Relaxed point defects in MgIrPtSi2 (P4/nmm)

Each is one defect in a periodic cell, named by the atoms that it adds and removes. Nearby atoms may have rearranged, and its site needn't be the most stable one. Unless it was free, the lattice is the bulk crystal's, which may come from another functional.

One interstitial H atom (HIr4Mg4Pt4Si8), relaxed in PBEsol with the lattice free:
21
Lattice="3.9779 -3.9244 -0.0004 0 -7.8486 -0.0022 0.0011 19.6236 -10.2857" pbc="T T T"
Ir 1.031 10.815 -10.269
Si 3.007 6.89 -8.968
Si 3.033 10.814 -8.967
Mg 1.031 8.876 -7.952
Mg 1.031 12.752 -7.951
Pt 2.906 2.965 -6.596
Pt 3.132 6.89 -6.595
Si 1.03 6.89 -5.475
Si 3.019 1.003 -5.153
Si 3.019 4.927 -5.152
Si 1.03 2.965 -5.031
Pt 1.03 0.876 -3.729
Pt 1.03 5.054 -3.728
H 1.031 -0.96 -3.38
Mg 2.913 -4.884 -2.33
Mg 3.125 -0.96 -2.329
Si 1.03 -2.909 -1.34
Si 1.03 0.989 -1.339
Ir 3.019 -6.847 -0.032
Ir 1.03 -4.885 -0.011
Ir 3.019 -2.922 -0.031
